Relaxed structures: P-3m1 MgO2H2(0001) on R-3m Ba3P2O8(0001)

3 cells of MgO2H2(0001) on 1 of Ba3P2O8(0001), with [01-10] along [1-210]; the film is strained by +3.2% and +3.2% in the plane and −0.9% along its normal. The learned potential PET-MAD placed the film on the substrate, for up to three pairs of terminations. DFT then relaxed up to 6 Å on each side of the interface, with the rest of the substrate held and the rest of the film rigid, and the same atoms of each slab alone.

The interface (9 Ba, 24 H, 12 Mg, 48 O and 6 P atoms), relaxed in r2SCAN+rVV10:
99
Lattice="5.575 0 0 -2.7875 4.8281 0 0 0 51.2" pbc="T T F"
Ba -2.787 4.827 6.643
O 2.78 0.162 7.07
O 1.535 2.341 7.077
O 4.044 2.331 7.078
P 2.786 1.609 7.613
Ba 0.001 3.222 9.114
O 2.785 1.602 9.156
O -2.787 4.827 9.168
P 0 0 10.708
O 0 1.455 11.23
O -1.528 4.101 11.23
O 1.528 4.101 11.23
Ba 2.787 1.609 11.77
Ba 0 3.219 13.496
O 1.26 0.727 14.036
O 4.315 0.727 14.036
O 2.788 3.373 14.036
P 0 0 14.566
O 0 0 16.1
Ba 2.787 1.609 16.116
O 0 3.219 16.133
P 0 3.219 17.667
O -1.26 2.491 18.197
O 1.26 2.491 18.197
O 0 4.673 18.197
Ba 0 0 18.737
Ba 2.787 1.609 20.463
O 0.001 1.759 20.999
O -1.263 3.948 20.999
O 1.264 3.948 20.995
P 0.001 3.219 21.522
O 2.793 1.612 23.112
O 0.004 3.222 23.058
Ba 2.786 4.824 23.121
P 2.79 1.608 24.647
O 1.538 0.879 25.192
O 4.047 0.888 25.195
O 2.785 3.056 25.197
Ba 0.003 3.217 25.656
H 3.917 0.37 26.993
H 1.159 1.249 26.992
H 3.299 3.195 26.993
O 0.933 1.604 27.874
O -1.854 3.214 27.874
O 0.934 4.823 27.874
Mg 1.853 0.011 28.922
Mg 4.642 1.588 28.922
Mg 1.881 3.215 28.922
O 0.005 3.214 29.884
O 2.792 1.604 29.955
O -2.783 4.823 29.954
H 0.005 3.214 30.847
H 2.791 1.604 30.917
H -2.783 4.822 30.917
H 3.726 0.003 31.502
H 0.938 1.598 31.502
H 3.715 3.213 31.502
O 0.936 1.605 32.465
O -1.852 3.214 32.465
O 0.936 4.824 32.465
Mg -0.923 1.604 33.479
Mg 1.865 3.213 33.479
Mg -0.923 4.823 33.479
O 2.793 1.604 34.494
O 0.005 3.213 34.494
O -2.782 4.822 34.494
H 2.794 1.602 35.46
H 0.006 3.212 35.46
H -2.781 4.821 35.46
H 0.936 1.603 36.029
H -1.851 3.213 36.029
H 0.936 4.822 36.029
O 0.936 1.605 36.995
O -1.852 3.214 36.995
O 0.936 4.824 36.995
Mg -0.923 1.604 38.01
Mg 1.865 3.213 38.01
Mg -0.923 4.823 38.01
O 2.793 1.604 39.025
O 0.005 3.213 39.025
O -2.782 4.822 39.025
H 2.794 1.602 39.991
H 0.006 3.212 39.991
H -2.781 4.821 39.991
H 0.937 1.603 40.614
H -1.85 3.213 40.614
H 0.937 4.822 40.614
O 0.94 1.605 41.575
O -1.848 3.215 41.575
O 0.94 4.824 41.575
Mg -0.92 1.606 42.597
Mg 1.867 3.215 42.597
Mg -0.92 4.825 42.597
O 2.796 1.606 43.597
O 0.008 3.215 43.597
O -2.779 4.824 43.597
H 2.802 1.599 44.553
H 0.015 3.208 44.553
H -2.773 4.817 44.553

The strained slab of P-3m1 MgO2H2(0001) alone (24 H, 12 Mg and 24 O atoms), relaxed in r2SCAN+rVV10:
60
Lattice="5.575 0 0 -2.7875 4.8281 0 0 0 30.72" pbc="T T F"
H 0.939 1.602 6.552
H -1.85 3.21 6.552
H 0.94 4.82 6.551
O 0.938 1.602 7.509
O -1.85 3.212 7.509
O 0.938 4.821 7.508
Mg -0.921 1.602 8.517
Mg 1.867 3.212 8.518
Mg -0.92 4.821 8.517
O 2.796 1.603 9.537
O 0.009 3.212 9.537
O -2.778 4.822 9.537
H 2.795 1.602 10.499
H 0.007 3.212 10.499
H -2.778 4.822 10.499
H 0.938 1.605 11.118
H -1.85 3.213 11.118
H 0.938 4.822 11.118
O 0.939 1.605 12.08
O -1.848 3.215 12.08
O 0.939 4.824 12.08
Mg -0.919 1.605 13.094
Mg 1.869 3.214 13.094
Mg -0.919 4.823 13.094
O 2.796 1.604 14.109
O 0.009 3.213 14.109
O -2.779 4.823 14.109
H 2.798 1.603 15.075
H 0.01 3.212 15.075
H -2.777 4.822 15.075
H 0.94 1.604 15.645
H -1.847 3.213 15.645
H 0.94 4.822 15.645
O 0.939 1.605 16.611
O -1.848 3.215 16.611
O 0.939 4.824 16.611
Mg -0.919 1.605 17.625
Mg 1.869 3.214 17.625
Mg -0.919 4.823 17.625
O 2.796 1.604 18.64
O 0.009 3.213 18.64
O -2.779 4.823 18.64
H 2.798 1.603 19.606
H 0.01 3.212 19.606
H -2.777 4.822 19.606
H 0.941 1.604 20.23
H -1.847 3.213 20.23
H 0.941 4.822 20.23
O 0.944 1.606 21.19
O -1.844 3.215 21.19
O 0.944 4.825 21.19
Mg -0.917 1.606 22.212
Mg 1.871 3.216 22.212
Mg -0.917 4.825 22.212
O 2.8 1.606 23.212
O 0.012 3.216 23.212
O -2.775 4.825 23.212
H 2.806 1.599 24.168
H 0.018 3.208 24.168
H -2.769 4.818 24.168
